Relaxed structures: I-4 Cu2ZnGeTe4(001) on Imma Zn2SnO4(001) [spinel (100)]

2 cells of Cu2ZnGeTe4(001) on 2 of Zn2SnO4(001), with [110] along [110]; the film is strained by +4.0% and −0.2% in the plane and −2.3% along its normal. The learned potential PET-MAD placed the film on the substrate, for up to three pairs of terminations. DFT then relaxed up to 6 Å on each side of the interface, with the rest of the substrate held and the rest of the film rigid, and the same atoms of each slab alone.

The interface (16 Cu, 8 Ge, 96 O, 24 Sn, 32 Te and 56 Zn atoms), relaxed in r2SCAN+rVV10:
232
Lattice="5.9844 6.236 0 -5.9844 6.236 0 0 0 61.44" pbc="T T F"
O -1.34 4.676 6.944
O 1.336 4.676 6.948
O -1.34 10.912 6.944
O 1.336 10.912 6.948
O -1.321 1.557 7.009
O 1.316 1.557 7.01
O -1.321 7.793 7.009
O 1.316 7.793 7.01
Sn -0.002 3.121 7.157
Sn -0.002 6.23 7.156
Sn -0.002 9.357 7.157
Sn -0.001 12.466 7.156
Zn -2.993 4.674 8.125
Zn 2.992 4.674 8.125
O -0.005 0.104 9.163
O -0.004 3.012 9.163
O -0.005 6.34 9.163
Zn -4.465 7.793 9.156
Zn -1.53 7.794 9.151
Zn 1.52 7.793 9.156
Zn 4.455 7.794 9.151
O -0.004 9.248 9.163
O -2.996 6.318 9.277
O 2.989 6.318 9.277
O -2.996 9.268 9.279
O 2.988 9.268 9.279
Zn 0 4.676 10.189
Zn -0.001 10.912 10.189
Sn -2.992 3.117 11.329
Sn -2.993 6.235 11.329
Sn 2.992 6.235 11.329
O -4.384 7.794 11.323
O -1.602 7.793 11.325
O 1.601 7.794 11.323
O 4.383 7.793 11.325
Sn -2.992 9.353 11.329
O -4.382 4.675 11.369
O -1.604 4.677 11.369
O 1.602 4.675 11.369
O 4.38 4.677 11.369
Zn 0 1.559 12.553
Zn 0 7.795 12.553
O -2.992 3.224 13.369
O 2.992 3.224 13.369
O -2.992 6.13 13.369
O 2.992 6.13 13.369
Zn -4.488 4.677 13.496
Zn -1.496 4.677 13.496
Zn 1.496 4.677 13.496
Zn 4.488 4.677 13.496
O 0 3.224 13.622
O 0 6.13 13.622
O 0 9.46 13.622
O 0 12.366 13.622
Zn -2.992 7.795 14.439
Zn 2.992 7.795 14.439
Sn 0 0 15.661
O -1.399 1.559 15.666
O 1.399 1.559 15.666
Sn 0 3.118 15.661
O -1.399 4.677 15.655
O 1.399 4.677 15.655
Sn 0 6.236 15.661
O -1.399 7.795 15.666
O 1.399 7.795 15.666
Sn 0 9.354 15.661
O -1.399 10.913 15.655
O 1.399 10.913 15.655
Zn -2.992 4.677 16.882
Zn 2.992 4.677 16.882
O 0 0.106 17.698
O 0 3.013 17.698
O 0 6.341 17.698
O 0 9.248 17.698
Zn -1.496 1.559 17.825
Zn 1.496 1.559 17.825
Zn -1.496 7.795 17.825
Zn 1.496 7.795 17.825
O -2.992 6.341 17.952
O 2.992 6.341 17.952
O -2.992 9.248 17.952
O 2.992 9.248 17.952
Zn 0 4.677 18.768
Zn 0 10.913 18.768
Sn -2.992 3.118 19.99
Sn 2.992 3.118 19.99
O -4.391 4.677 19.996
O -1.593 4.677 19.996
O 1.593 4.677 19.996
O 4.391 4.677 19.996
Sn -2.992 6.236 19.99
Sn 2.992 6.236 19.99
O -4.391 7.795 19.985
O -1.593 7.795 19.985
O 1.593 7.795 19.985
O 4.391 7.795 19.985
Zn 0 1.559 21.212
Zn 0 7.795 21.212
O -2.992 3.224 22.028
O 2.992 3.224 22.028
O -2.992 6.13 22.028
O 2.992 6.13 22.028
Zn -4.488 4.677 22.155
Zn -1.496 4.677 22.155
Zn 1.496 4.677 22.155
Zn 4.488 4.677 22.155
O 0 3.224 22.282
O 0 6.13 22.282
O 0 9.46 22.282
O 0 12.366 22.282
Zn -2.992 7.795 23.098
Zn 2.992 7.795 23.098
Sn 0 0 24.32
O -1.399 1.559 24.326
O 1.399 1.559 24.326
Sn 0 3.118 24.32
O -1.399 4.677 24.314
O 1.399 4.677 24.314
Sn 0 6.236 24.32
O -1.399 7.795 24.326
O 1.399 7.795 24.326
Sn 0 9.354 24.32
O -1.399 10.913 24.314
O 1.399 10.913 24.314
Zn -2.992 4.677 25.542
Zn 2.992 4.677 25.542
O 0.006 0.094 26.359
O 0 3.007 26.353
O 0.002 6.356 26.354
Zn -4.482 7.793 26.443
O 0.005 9.238 26.354
Zn -1.488 7.798 26.501
Zn 1.514 7.784 26.482
Zn 4.498 7.776 26.476
O -3.001 6.35 26.594
O 3.022 6.335 26.627
O -2.992 9.236 26.59
O 3.017 9.238 26.584
Zn 0.007 4.691 27.413
Zn -0.008 10.888 27.419
Sn -2.959 3.139 28.605
Sn 2.922 3.141 28.616
O -4.394 4.664 28.648
O -1.611 4.705 28.595
O 1.592 4.686 28.598
Sn -3.026 6.238 28.623
O -4.431 7.791 28.622
O 1.654 7.819 28.619
O 4.386 4.65 28.661
Sn 2.991 6.217 28.673
O -1.661 7.808 28.687
O 4.422 7.789 28.685
Zn 0.023 1.284 29.808
Zn 0.039 7.636 29.908
O -2.738 3.363 30.671
O 2.925 3.362 30.676
O -3.159 6.129 30.678
O 2.902 6.282 30.698
Zn -1.272 10.399 30.718
Zn -1.517 4.907 30.795
O 0.007 5.912 30.775
O 0.254 9.266 30.884
Zn 1.474 10.77 30.87
O -0.306 12.083 30.965
Zn 1.577 4.889 31.165
Zn 2.944 7.946 31.551
O 0.744 1.818 31.666
Zn -3.24 7.904 31.691
Ge -0.016 0.458 32.53
Te -1.391 7.443 33.56
Te 1.331 4.636 33.788
Te -4.648 4.883 33.793
Te 4.008 7.769 33.899
Cu -3.302 8.848 34.272
Zn -0.446 9.447 35.016
Zn -0.358 3.303 35.197
Cu -3.189 6.5 35.208
Cu 2.583 6.22 35.362
Te 1.135 7.892 36.626
Te 1.159 1.616 36.654
Te 4.216 4.802 36.688
Te -1.833 4.874 36.686
Ge 2.682 3.219 38.149
Cu -0.31 6.339 38.141
Cu 5.674 6.339 38.141
Ge 2.682 9.455 38.149
Te 1.127 4.772 39.624
Te -1.739 7.911 39.626
Te 4.245 7.911 39.626
Te 1.127 11.008 39.624
Cu -0.31 3.229 41.067
Zn -3.304 6.345 41.055
Zn 2.681 6.345 41.055
Cu -0.31 9.465 41.067
Te 1.175 1.713 42.499
Te -1.805 4.733 42.498
Te 4.18 4.733 42.498
Te 1.175 7.949 42.499
Cu 2.682 3.221 43.967
Ge -0.31 6.337 43.975
Ge 5.674 6.337 43.975
Cu 2.682 9.457 43.967
Te -1.865 7.89 45.45
Te 4.119 7.89 45.45
Te 1.253 4.793 45.453
Te 1.253 11.029 45.453
Zn -0.311 3.227 46.881
Cu -3.302 6.347 46.894
Cu 2.682 6.347 46.894
Zn -0.311 9.463 46.881
Te 1.187 1.615 48.324
Te -1.817 4.831 48.325
Te 4.167 4.831 48.325
Te 1.187 7.851 48.324
Ge 2.682 3.219 49.802
Cu -0.31 6.339 49.794
Cu 5.674 6.339 49.794
Ge 2.682 9.455 49.802
Te 4.301 7.982 51.203
Te 1.139 10.986 51.24
Te 1.159 4.815 51.337
Te -1.749 7.951 51.359
Zn -3.404 6.416 52.726
Zn 2.851 6.324 52.771
Cu -0.285 9.528 52.795
Cu -0.351 3.268 52.867
Cu 3.194 8.78 53.473
Te 0.633 1.205 54.216
Te 4.776 5.261 54.23
Te 0.989 7.732 54.255
Te -2.023 4.816 54.401
Ge 0.649 4.978 54.528

The strained slab of I-4 Cu2ZnGeTe4(001) alone (16 Cu, 8 Ge, 32 Te and 8 Zn atoms), relaxed in r2SCAN+rVV10:
64
Lattice="5.9844 6.236 0 -5.9844 6.236 0 0 0 34.56" pbc="T T F"
Ge 0.662 0.824 6.767
Te 1.135 4.702 6.971
Te 1.3 10.826 7.011
Te -1.496 7.479 7.073
Cu 2.353 2.501 7.193
Te 4.189 7.717 7.294
Zn -0.435 9.382 8.449
Zn -0.491 3.441 8.51
Cu 2.575 6.087 8.543
Cu -3.479 6.435 8.504
Te 4.217 4.806 10.026
Te -1.936 5 10.031
Te 1.22 7.823 9.966
Te 1.069 1.732 10.051
Ge 2.701 3.213 11.486
Cu -0.291 6.333 11.477
Cu 5.693 6.333 11.477
Ge 2.701 9.449 11.486
Te 1.146 4.766 12.96
Te -1.72 7.905 12.962
Te 4.264 7.905 12.962
Te 1.146 11.002 12.96
Cu -0.291 3.223 14.404
Zn -3.285 6.339 14.391
Zn 2.7 6.339 14.391
Cu -0.291 9.459 14.404
Te 1.194 1.707 15.835
Te -1.786 4.728 15.834
Te 4.199 4.728 15.834
Te 1.194 7.943 15.835
Cu 2.701 3.215 17.304
Ge -0.292 6.331 17.312
Ge 5.693 6.331 17.312
Cu 2.701 9.451 17.304
Te 1.272 4.787 18.789
Te -1.847 7.884 18.786
Te 4.138 7.884 18.786
Te 1.272 11.023 18.789
Zn -0.292 3.221 20.217
Cu -3.283 6.341 20.23
Cu 2.701 6.341 20.23
Zn -0.293 9.457 20.217
Te 1.206 1.61 21.66
Te -1.798 4.825 21.661
Te 4.186 4.825 21.661
Te 1.206 7.846 21.66
Ge 2.701 3.213 23.138
Cu -0.291 6.333 23.13
Cu 5.693 6.333 23.13
Ge 2.701 9.449 23.138
Te -1.665 1.74 24.539
Te 1.158 10.98 24.576
Te 1.178 4.809 24.673
Te -1.73 7.945 24.695
Zn 2.87 6.318 26.107
Zn -3.385 6.411 26.062
Cu -0.266 9.522 26.131
Cu -0.332 3.262 26.203
Cu 3.213 8.774 26.809
Te 0.651 1.2 27.552
Te 4.795 5.255 27.567
Te 1.008 7.726 27.591
Te -2.004 4.811 27.737
Ge 0.668 4.972 27.864

The interface (16 Cu, 8 Ge, 96 O, 24 Sn, 32 Te and 56 Zn atoms), relaxed in r2SCAN+rVV10:
232
Lattice="5.9844 6.236 0 -5.9844 6.236 0 0 0 61.44" pbc="T T F"
Zn -3.006 4.676 6.883
Zn 2.978 4.676 6.883
O -0.004 0.123 7.132
O -0.002 2.992 7.133
O -0.004 6.359 7.132
O -0.002 9.228 7.133
Zn -1.316 1.558 7.268
Zn 1.309 1.557 7.274
O -2.995 6.438 7.322
O 2.989 6.438 7.322
Zn -1.316 7.794 7.268
Zn 1.309 7.793 7.274
O -2.995 9.149 7.32
O 2.989 9.149 7.32
Zn -0.003 4.676 7.997
Zn -0.003 10.912 7.997
O -4.354 4.675 9.357
O -1.631 4.677 9.36
O 1.63 4.675 9.357
O 4.353 4.677 9.36
Sn -2.993 6.254 9.431
Sn 2.992 6.254 9.431
O -4.377 7.794 9.433
O -1.608 7.794 9.434
O 1.607 7.794 9.433
O 4.376 7.794 9.434
Sn -2.992 9.334 9.43
Sn 2.992 9.334 9.43
Zn 0.001 1.558 10.632
Zn 0.001 7.794 10.632
O -2.993 3.232 11.464
O 2.992 3.232 11.464
O -2.993 6.123 11.464
O 2.992 6.123 11.464
Zn -4.488 4.677 11.558
Zn -1.496 4.677 11.558
Zn 1.496 4.677 11.558
Zn 4.488 4.677 11.558
O 0 3.224 11.685
O 0 6.13 11.685
O 0 9.46 11.685
O 0 12.366 11.685
Zn -2.992 7.795 12.501
Zn 2.992 7.795 12.501
Sn 0 0 13.723
O -1.399 1.559 13.729
O 1.399 1.559 13.729
Sn 0 3.118 13.723
O -1.399 4.677 13.717
O 1.399 4.677 13.717
Sn 0 6.236 13.723
O -1.399 7.795 13.729
O 1.399 7.795 13.729
Sn 0 9.354 13.723
O -1.399 10.913 13.717
O 1.399 10.913 13.717
Zn -2.992 4.677 14.945
Zn 2.992 4.677 14.945
O 0 0.106 15.761
O 0 3.013 15.761
O 0 6.341 15.761
O 0 9.248 15.761
Zn -1.496 1.559 15.888
Zn 1.496 1.559 15.888
Zn -1.496 7.795 15.888
Zn 1.496 7.795 15.888
O -2.992 6.341 16.015
O 2.992 6.341 16.015
O -2.992 9.248 16.015
O 2.992 9.248 16.015
Zn 0 4.677 16.831
Zn 0 10.913 16.831
O -4.391 7.795 18.047
O -1.593 7.795 18.047
O 1.593 7.795 18.047
O 4.391 7.795 18.047
Sn -2.992 3.118 18.053
Sn 2.992 3.118 18.053
O -4.391 4.677 18.059
O -1.593 4.677 18.059
O 1.593 4.677 18.059
O 4.391 4.677 18.059
Sn -2.992 6.236 18.053
Sn 2.992 6.236 18.053
Zn 0 1.559 19.275
Zn 0 7.795 19.275
O -2.992 3.224 20.091
O 2.992 3.224 20.091
O -2.992 6.13 20.091
O 2.992 6.13 20.091
Zn -4.488 4.677 20.218
Zn -1.496 4.677 20.218
Zn 1.496 4.677 20.218
Zn 4.488 4.677 20.218
O 0 3.224 20.345
O 0 6.13 20.345
O 0 9.46 20.345
O 0 12.366 20.345
Zn -2.992 7.795 21.161
Zn 2.992 7.795 21.161
Sn 0 0 22.383
O -1.399 1.559 22.388
O 1.399 1.559 22.388
Sn 0 3.118 22.383
O -1.399 4.677 22.377
O 1.399 4.677 22.377
Sn 0 6.236 22.383
O -1.399 7.795 22.388
O 1.399 7.795 22.388
Sn 0 9.354 22.383
O -1.399 10.913 22.377
O 1.399 10.913 22.377
Zn -2.992 4.677 23.605
Zn 2.992 4.677 23.605
O 0 0.106 24.421
O 0 3.013 24.421
O 0 6.341 24.421
O 0 9.248 24.421
Zn -1.496 1.559 24.548
Zn 1.496 1.559 24.548
Zn -1.496 7.795 24.548
Zn 1.496 7.795 24.548
O -2.992 6.341 24.674
O 2.992 6.341 24.674
O -2.992 9.248 24.674
O 2.992 9.248 24.674
Zn 0 4.677 25.491
Zn 0 10.913 25.491
Sn 2.993 3.124 26.713
O -4.385 4.682 26.702
O -1.599 4.682 26.705
O 1.593 4.681 26.724
O 4.392 4.682 26.727
Sn -2.992 6.239 26.697
Sn 2.993 6.229 26.708
O -4.386 7.791 26.702
O -1.6 7.791 26.695
O 1.6 7.783 26.694
O 4.387 7.782 26.699
Sn 2.993 9.348 26.709
Zn -0.004 1.491 27.914
Zn 0.001 7.73 27.894
O -2.995 3.24 28.739
O 2.993 3.239 28.748
O -2.991 6.136 28.738
Zn -4.504 4.709 28.817
Zn -1.486 4.7 28.825
O 2.986 6.14 28.754
O -0.027 3.212 28.883
Zn 1.499 4.695 28.901
Zn 4.479 4.709 28.915
O 0.027 9.445 28.867
O -0.023 6.121 29.051
O 0.024 12.35 29.07
Zn -3.017 7.812 29.793
Zn 2.988 7.809 29.825
Sn 0.013 9.258 30.849
Sn -0.014 3.022 30.874
O -1.376 1.548 30.986
O 1.235 4.579 31.01
O -1.397 7.767 31.012
O 1.377 7.797 31.04
O -1.228 10.804 31.026
O 1.505 10.812 31.043
O 1.388 1.53 31.051
O -1.49 4.591 31.077
Sn 0.032 6.212 31.117
Sn 5.956 6.223 31.154
Ge -3.028 4.931 32.2
Cu -2.644 7.222 32.877
Te 2.877 3.324 33.722
Te -2.648 2.894 33.806
Te -0.343 6.365 33.947
Te 0.158 12.244 33.965
Zn -4.399 7.867 35.16
Zn 1.414 7.977 35.157
Cu 4.348 4.648 35.262
Cu -1.528 4.561 35.372
Te -3.011 6.175 36.732
Te 2.909 6.245 36.674
Te -0.062 9.496 36.739
Te 0.057 3.15 36.76
Ge -1.518 1.584 38.194
Cu -4.51 4.704 38.186
Cu 1.475 4.704 38.186
Ge -1.518 7.82 38.194
Te 2.912 3.137 39.668
Te -5.939 6.276 39.671
Te 0.046 6.276 39.671
Te 2.912 9.373 39.668
Cu 1.475 1.594 41.112
Zn -1.519 4.71 41.099
Zn 4.466 4.71 41.099
Cu 1.475 7.83 41.112
Te -0.02 3.098 42.543
Te -3.025 6.314 42.544
Te 2.96 6.314 42.544
Te -0.02 9.334 42.543
Cu -1.518 1.586 44.012
Ge -4.51 4.702 44.02
Ge 1.474 4.702 44.02
Cu -1.518 7.822 44.012
Te -2.946 3.158 45.497
Te -0.081 6.255 45.495
Te 5.904 6.255 45.495
Te -2.946 9.393 45.497
Zn 1.473 1.592 46.926
Cu -1.517 4.712 46.939
Cu 4.467 4.712 46.939
Zn 1.473 7.828 46.926
Te -0.032 3.196 48.37
Te -3.012 6.216 48.369
Te 2.972 6.216 48.369
Te -0.032 9.432 48.37
Ge -1.518 1.584 49.847
Cu -4.51 4.704 49.839
Cu 1.475 4.704 49.839
Ge -1.518 7.82 49.847
Te 0.101 0.111 51.248
Te 2.923 9.35 51.285
Te 2.944 3.179 51.382
Te 0.035 6.316 51.404
Zn -1.619 4.781 52.771
Cu 1.5 7.893 52.84
Zn -1.348 10.925 52.816
Cu 1.434 1.633 52.912
Cu 4.979 7.145 53.518
Te -3.567 5.806 54.261
Te 2.774 6.097 54.3
Te 0.577 9.861 54.275
Te -0.238 3.181 54.446
Ge 2.434 3.342 54.573
